Relaxed point defects in SrAuIn (Pnma)

Each is one defect in a periodic cell, named by the atoms that it adds and removes. Nearby atoms may have rearranged, and its site needn't be the most stable one. Unless it was free, the lattice is the bulk crystal's, which may come from another functional.

One Au vacancy (Au15In16Sr16), relaxed in r2SCAN:
47
Lattice="-7.7276 0 8.5039 7.7276 -9.5967 0 15.4551 -19.1933 17.0077" pbc="T T T"
In 6.537 -10.797 3.685
In 1.202 -3.599 4.799
Au -1.668 -3.621 5.239
Au 6.068 -8.397 5.279
Sr 3.655 -5.986 5.81
Sr -4.072 -1.211 5.81
Sr 7.505 -10.842 6.925
Sr -0.226 -5.997 6.956
Au 9.918 -13.154 7.5
Au 2.195 -8.397 7.507
In 5.08 -8.397 7.932
In -2.678 -3.606 7.947
In 10.39 -15.574 9.051
In 2.662 -10.817 9.051
Au 5.558 -10.781 9.488
Au -2.176 -5.975 9.524
Sr 0.192 -8.397 10.007
Sr 7.933 -13.166 10.059
Sr 11.782 -17.994 11.175
Sr 4.084 -13.164 11.215
Au 9.402 -15.598 11.752
Au 1.675 -10.793 11.752
In 14.268 -20.354 12.205
In 6.537 -15.594 12.188
In 8.929 -13.195 13.303
In 1.126 -8.397 13.287
Au 6.06 -13.173 13.743
Au 13.703 -17.994 13.813
Sr 11.369 -15.651 14.323
Sr 3.641 -10.74 14.323
Sr 7.505 -15.549 15.429
Sr 15.229 -20.394 15.46
Au 17.646 -22.833 16.004
In 12.658 -17.994 16.521
In 5.05 -13.188 16.451
In 18.168 -25.216 17.573
In 10.44 -20.368 17.573
Au 13.279 -20.416 18.028
Au 5.558 -15.61 17.992
Sr 7.979 -17.994 18.532
Sr 15.661 -22.822 18.563
Sr 11.812 -22.823 19.719
Sr 19.533 -27.59 19.765
Au 17.149 -25.192 20.262
Au 9.422 -20.392 20.262
In 14.268 -25.231 20.708
In 8.866 -17.994 21.82
